Relaxed surfaces of Ba2NbTlO6 (I4/m)

Miller indices refer to the conventional cell with roughly a = 5.9 Å, c = 8.4 Å. A slab's termination, or an adsorbate's site, needn't be the most stable one. Unless it was free, the lattice is the bulk crystal's, which may come from another functional.

A (100) slab (8 Ba, 4 Nb, 24 O and 4 Tl atoms), relaxed in r2SCAN with the first 16 atoms held:
40
Lattice="5.9401 0 0 0 8.4778 0 0 0 27.5019" pbc="T T F"
Nb 0 0 12.266
O 0 1.988 12.266
Ba 2.97 2.119 12.266
Tl 0 4.239 12.266
Ba 2.97 6.358 12.266
O 0 6.49 12.266
O 4.366 0 13.48
O 1.756 4.239 13.662
O 1.214 0 13.84
O 4.544 4.239 14.022
Tl 2.97 0 15.236
Ba 0 2.119 15.236
O 2.97 2.251 15.236
Nb 2.97 4.239 15.236
O 2.97 6.227 15.236
Ba 0 6.358 15.236
O 1.242 0 8.119
O 4.701 4.239 8.368
Tl 2.934 0 9.244
Ba 0.136 2.076 9.241
Ba 0.136 6.402 9.241
O 2.862 2.35 9.322
O 2.862 6.127 9.322
Nb 3.223 4.239 9.453
O 1.267 4.239 10.415
O 4.656 0 10.55
O 1.541 0 11.104
O 4.058 4.239 11.113
O 4.852 0 16.389
O 1.429 4.239 16.398
O 4.254 4.239 16.952
O 1.703 0 17.087
Nb 5.688 0 18.049
O 0.108 1.889 18.18
O 0.108 6.589 18.18
Ba 2.834 2.163 18.261
Tl 0.036 4.239 18.257
Ba 2.834 6.314 18.261
O 4.209 0 19.133
O 1.728 4.239 19.383

A (001) slab (6 Ba, 3 Nb, 18 O and 3 Tl atoms), relaxed in r2SCAN with the first 10 atoms held:
30
Lattice="5.9401 0 0 0 5.9401 0 0 0 26.5284" pbc="T T F"
Nb 0 0 12.139
O 1.574 1.214 12.139
O 4.726 1.574 12.139
Tl 2.97 2.97 12.139
O 1.214 4.366 12.139
O 4.366 4.726 12.139
O 0 0 14.127
Ba 2.97 0 14.258
Ba 0 2.97 14.258
O 2.97 2.97 14.39
Tl 0 0 7.852
O 1.568 1.605 7.93
O 4.335 1.568 7.93
O 4.372 4.335 7.93
O 1.605 4.372 7.93
Nb 2.97 2.97 8.046
Ba 2.97 0 9.932
Ba 0 2.97 9.932
O 2.97 2.97 9.906
O 0 0 10.143
Tl 0 0 16.421
O 4.103 1.336 16.386
O 1.336 1.837 16.386
Nb 2.97 2.97 16.408
O 4.604 4.103 16.386
O 1.837 4.604 16.386
Ba 2.97 0 18.341
Ba 0 2.97 18.341
O 2.97 2.97 18.371
O 0 0 18.602

A (101) slab (12 Ba, 6 Nb, 36 O and 6 Tl atoms), relaxed in r2SCAN with the first 28 atoms held:
60
Lattice="5.9674 0 0 -0.0546 10.3042 0 0 0 30.3943" pbc="T T F"
O 4.399 2.3 12.765
Ba 2.984 5.136 12.838
O 1.388 7.452 12.765
Ba -0.027 10.289 12.838
O 1.599 2.507 12.913
O 4.555 7.659 12.913
O 5.788 5.136 13.059
O 2.777 10.289 13.059
Nb 3.011 1.696 14.054
Nb 0 6.849 14.054
O 3.19 3.409 15.048
O 0.179 8.561 15.048
O 4.423 0.886 15.195
O 1.412 6.038 15.195
O 1.623 1.093 15.343
Ba 0.027 3.409 15.27
O 4.58 6.245 15.343
Ba 2.984 8.561 15.27
Tl 3.011 5.121 16.486
Tl 0 10.273 16.486
O 1.442 3.997 17.63
O 4.399 9.149 17.63
Ba 3.038 1.681 17.703
Ba 0.027 6.833 17.703
O 4.61 4.203 17.778
O 1.599 9.355 17.778
O 5.843 1.681 17.924
O 2.832 6.833 17.924
O 2.575 6.106 7.729
Ba 0.031 2.927 7.879
O 1.364 0.584 8.042
Ba 2.917 8.646 8.007
O 4.528 0.725 8.168
O 2.605 3.427 8.306
O 5.698 8.443 8.288
Nb 5.875 10.127 9.051
Nb 2.949 5.036 9.185
O 4.719 4.558 9.779
O 0.159 1.783 10.205
O 3.199 6.91 10.172
Ba 2.947 1.538 10.256
O 1.377 9.473 10.392
Ba -0.026 6.929 10.453
O 1.642 4.687 10.562
O 4.566 9.672 10.592
Tl 0.01 3.42 11.575
Tl 2.963 8.565 11.624
Nb 0.103 3.394 18.954
Nb 3.063 8.579 18.995
O 1.527 2.575 19.916
O 0.236 5.097 19.892
Ba 3.059 5.151 19.932
O 3.298 10.268 19.861
O 4.39 7.597 20.024
O 1.53 7.951 20.084
Ba 0.256 0.023 20.17
O 4.548 2.764 20.273
Tl 3.134 1.72 21.353
Tl 0.088 6.841 21.462
O 1.705 0.796 22.331

A (103) slab (20 Ba, 10 Nb, 60 O and 10 Tl atoms), relaxed in r2SCAN with the first 38 atoms held:
100
Lattice="10.3043 0 0 3.4242 11.376 0 0 0 28.5593" pbc="T T F"
O 5.986 1.3 12.247
O 7.698 6.988 12.247
O 1.743 3.845 12.327
O 3.455 9.533 12.327
Ba 6.896 4.128 12.366
Ba 8.608 9.816 12.366
O 0.628 1.269 12.482
O 2.34 6.957 12.482
Nb 10.336 3.092 13.004
Nb 12.048 8.78 13.004
O 9.74 4.916 13.525
O 11.452 10.604 13.525
Ba 3.472 2.057 13.642
Ba 5.184 7.745 13.642
O 8.625 2.339 13.68
O 10.337 8.027 13.68
O 4.382 4.884 13.76
O 6.094 10.572 13.76
Tl 6.912 1.021 14.28
Tl 8.624 6.709 14.28
O 11.154 2.846 14.799
O 12.866 8.534 14.799
O 6.911 5.391 14.879
Ba 1.76 5.674 14.918
O 8.623 11.079 14.879
Ba 3.472 11.362 14.918
O 5.796 2.815 15.034
O 7.508 8.503 15.034
Nb 5.2 4.638 15.556
Nb 6.912 10.326 15.556
O 2.891 0.774 16.077
O 4.603 6.462 16.077
Ba 8.64 3.603 16.194
O 3.488 3.885 16.232
Ba 10.352 9.291 16.194
O 5.201 9.573 16.232
O 7.838 0.743 16.312
O 9.55 6.43 16.312
O 4.551 10.887 6.926
Nb 13.528 11.111 8.103
O 12.077 9.804 8.183
O 9.663 1.472 8.438
Ba 6.685 10.225 8.616
O 4.197 2.123 8.748
O 10.22 4.596 8.755
Ba 5.107 4.683 8.75
O 5.84 7.661 8.831
Tl 8.553 3.562 9.101
Tl 10.26 9.392 9.212
O 6.877 2.515 9.718
Ba 1.676 2.905 9.68
O 2.811 5.405 9.702
O 8.629 8.167 9.676
O 4.173 10.712 9.651
O 9.184 11.19 9.783
O 7.393 5.498 9.917
Ba 3.395 8.034 9.973
Nb 5.057 1.614 10.321
Nb 6.825 7.253 10.404
O 3.418 0.819 11.017
Ba 10.208 6.096 10.998
O 6.367 9.18 11.042
O 4.674 3.387 11.098
O 11.269 9.025 11.143
Ba 8.475 0.662 11.238
O 5.211 6.557 11.229
O 9.474 3.274 11.254
Tl 3.44 5.146 11.754
Tl 5.163 10.867 11.776
Tl 1.78 2.551 16.783
Tl 3.503 8.272 16.805
Ba 5.348 1.38 17.322
O 12.037 6.862 17.331
O 7.773 10.144 17.305
O 5.979 4.394 17.416
O 10.405 1.224 17.543
O 10.881 4.239 17.517
O 12.574 10.031 17.462
Ba 7.039 7.322 17.562
Nb 8.767 0.428 18.238
Nb 10.423 6.166 18.155
Ba 3.549 5.385 18.586
O 9.855 7.921 18.643
O 8.064 2.228 18.777
O 10.371 10.904 18.841
O 2.77 2.706 18.908
O 8.619 5.252 18.884
O 4.133 8.014 18.858
Ba 5.267 10.513 18.88
Tl 6.987 4.026 19.347
Tl 8.695 9.857 19.458
O 11.407 5.758 19.729
Ba 12.141 8.736 19.809
O 7.028 8.822 19.804
O 13.051 11.296 19.811
Ba 10.562 3.194 19.943
O 4.161 0.571 20.121
O 5.17 3.614 20.376
Nb 3.72 2.307 20.456
O 2.392 2.531 21.633

A (123) slab (24 Ba, 12 Nb, 72 O and 12 Tl atoms), relaxed in r2SCAN with the first 48 atoms held:
120
Lattice="11.9349 0 0 -2.9564 12.9492 0 0 0 27.4708" pbc="T T F"
Ba 0.082 4.106 11.681
Ba 6.049 4.106 11.681
O 2.887 4.273 11.827
O 8.854 4.273 11.827
O 1.497 10.354 11.829
O 7.464 10.354 11.829
O -1.303 10.602 11.771
O 4.664 10.602 11.771
Tl 3.066 2.062 12.165
Tl 9.033 2.062 12.165
O 1.678 6.72 12.502
O 7.645 6.72 12.502
O 0.288 12.801 12.503
O 6.256 12.801 12.503
Ba 0.082 0.019 12.649
Ba 6.049 0.019 12.649
O 4.478 6.472 12.559
O 10.445 6.472 12.559
Nb 0.109 10.924 13.133
Nb 6.077 10.924 13.133
Ba 3.093 8.881 13.617
Ba 9.06 8.881 13.617
O 4.664 2.427 13.707
O 10.632 2.427 13.707
O 1.497 2.179 13.764
O 7.464 2.179 13.764
O -0.07 9.047 13.763
O 5.898 9.047 13.763
Tl 0.109 6.837 14.101
Tl 6.077 6.837 14.101
O 0.288 4.627 14.438
O 6.256 4.627 14.438
O -1.279 11.495 14.437
O 4.689 11.495 14.437
O 1.522 11.247 14.495
O 7.489 11.247 14.495
Ba 3.093 4.793 14.585
Ba 9.06 4.793 14.585
Nb 0.109 2.75 15.068
Nb 6.077 2.75 15.068
Ba 3.093 0.706 15.552
Ba 9.06 0.706 15.552
O 1.708 7.202 15.642
O 7.675 7.202 15.642
O -0.07 0.873 15.699
O 5.898 0.873 15.699
O -1.459 6.954 15.7
O 4.508 6.954 15.7
Tl 0.029 5.415 8.004
Tl 5.981 5.636 8.034
O 7.333 0.983 8.068
O 4.291 1.141 8.238
O 10.36 1.131 8.273
O 0.515 2.98 8.477
O -1.173 10.233 8.468
O 7.362 10.234 8.49
O 0.004 9.69 8.73
O 6.174 9.688 8.734
Ba 8.747 3.213 8.769
O 6.026 3.319 8.857
Ba 3.076 3.375 8.909
Nb 5.893 1.445 9.113
Nb -0.108 1.403 9.321
Ba 5.827 12.367 9.533
Ba 0.134 12.346 9.8
O -2.742 12.454 9.793
O 10.423 5.504 9.899
O 4.442 5.657 9.918
O 1.592 5.785 9.907
O 7.556 5.812 9.885
O 2.946 12.187 9.875
Tl 3.062 10.183 10.236
Tl 9.034 10.233 10.185
O 1.707 1.66 10.476
O 7.595 1.664 10.625
O 3.217 8.169 10.598
O 9.224 8.081 10.653
O 10.844 1.978 10.806
Ba 0.034 8.023 10.84
O 4.847 1.76 10.88
Ba 6.063 8.044 10.857
Nb 3.034 6.114 11.105
Nb 9.026 6.122 11.051
Tl 3.138 11.593 15.991
Tl 9.098 11.603 15.985
O 1.652 2.877 16.322
Ba 0.151 9.351 16.444
O 7.416 2.976 16.498
O 10.768 3.211 16.549
Ba 6.172 9.386 16.467
O 9.367 9.54 16.469
O 3.384 9.565 16.519
O 4.683 3.175 16.766
Nb 3.118 7.448 17.105
Nb 9.114 7.429 17.107
O 3.014 5.615 17.541
O 8.862 5.612 17.55
Ba 6.109 5.804 17.471
Ba 0.191 5.691 17.666
O -1.157 12.209 17.679
O 4.827 12.502 17.728
O 7.674 11.583 17.913
Tl 2.966 3.449 18.042
O 1.823 11.749 18.07
O 7.743 8.137 18.236
Ba 6.082 1.481 18.274
Tl 9.051 3.472 18.272
O -1.395 7.893 18.306
O 4.566 7.894 18.282
O 1.751 8.096 18.256
Ba 0.083 1.576 18.392
Nb 0.241 12.319 18.913
Nb 6.224 12.159 18.967
O 3.547 1.177 19.179
O 1.268 3.639 19.15
Ba 9.319 9.851 19.306
Ba 3.292 9.776 19.411
O 9.771 0.738 19.73
O 5.638 10.86 20.092
O -0.235 11.238 20.271

A (211) slab (20 Ba, 10 Nb, 60 O and 10 Tl atoms), relaxed in r2SCAN with the first 38 atoms held:
100
Lattice="10.3043 0 0 3.361 11.4519 0 0 0 28.4747" pbc="T T F"
Ba 5.152 1.541 12.336
O 6.252 4.514 12.297
Ba 6.833 7.266 12.336
O 7.933 10.24 12.297
O 11.199 4.291 12.375
O 12.879 10.016 12.375
O 10.305 1.634 12.605
O 11.986 7.36 12.605
Nb 1.712 2.579 12.97
Nb 3.393 8.305 12.97
O 3.423 3.523 13.335
O 5.104 9.249 13.335
O 7.476 0.643 13.643
O 2.53 0.867 13.564
Ba 8.576 3.617 13.604
O 9.157 6.369 13.643
O 4.21 6.593 13.564
Ba 10.257 9.343 13.604
Tl 5.136 4.655 14.237
Tl 6.817 10.381 14.237
O 1.116 2.94 14.832
O 2.796 8.666 14.832
O 6.062 2.717 14.91
Ba 1.696 5.693 14.871
O 7.743 8.443 14.91
Ba 3.377 11.419 14.871
O 5.169 0.061 15.14
O 6.849 5.787 15.14
Nb 6.88 1.005 15.505
Nb 8.561 6.731 15.505
O 8.591 1.949 15.869
O 10.272 7.675 15.869
Ba 3.44 2.043 16.139
O 9.378 5.019 16.099
Ba 5.121 7.769 16.139
O 11.059 10.745 16.099
O 4.021 4.796 16.178
O 5.701 10.522 16.178
O 9.071 0.187 6.997
O 1.58 0.75 8.078
Nb 3.479 11.133 8.069
O 3.821 9.216 8.224
Ba 7.054 1.036 8.608
O 2.545 3.773 8.744
O 7.835 3.785 8.719
O 9.399 9.42 8.725
Ba 8.636 6.755 8.762
Tl 3.434 2.016 9.089
Tl 5.129 7.858 9.187
O 9.644 0.089 9.715
O 4.494 0.325 9.714
Ba 10.511 3.397 9.712
O 6.098 6.102 9.671
O 11.024 6.156 9.714
O 5.294 3.198 10.032
Ba 11.815 8.698 9.961
O 6.806 9.073 9.975
Nb 8.566 9.906 10.323
Nb 6.966 4.057 10.363
O 10.259 10.947 10.816
O 8.416 5.299 10.914
Ba 3.474 5.067 10.962
O 2.3 2.127 11.15
O 7.784 2.455 11.07
O 3.936 7.937 11.057
O 9.283 8.266 11.119
Ba 5.211 10.95 11.23
Tl 10.269 6.229 11.737
Tl 8.624 0.5 11.764
Tl 10.308 3.081 16.738
Tl 11.953 8.809 16.711
Ba 8.423 9.811 17.244
O 7.973 7.183 17.325
O 0.99 1.044 17.356
O 6.336 1.373 17.418
O 2.489 6.855 17.405
Ba 6.799 4.242 17.513
O 1.857 4.011 17.56
O 3.374 9.814 17.659
Nb 3.307 5.253 18.112
Nb 5.067 10.855 18.151
O 4.978 6.112 18.443
O 3.466 0.237 18.5
Ba 8.762 0.611 18.514
O 4.174 3.208 18.804
O 9.553 3.154 18.761
Ba 10.066 5.912 18.763
O 5.779 8.984 18.761
O 10.933 9.221 18.759
Tl 5.144 1.452 19.288
Tl 6.839 7.293 19.386
Ba 1.637 2.554 19.713
O 7.728 5.536 19.73
O 2.438 5.524 19.755
O 4.234 11.341 19.75
Ba 3.219 8.274 19.867
O 6.452 0.094 20.251
O 8.693 8.56 20.397
Nb 10.154 9.628 20.406
O 11.506 9.122 21.478
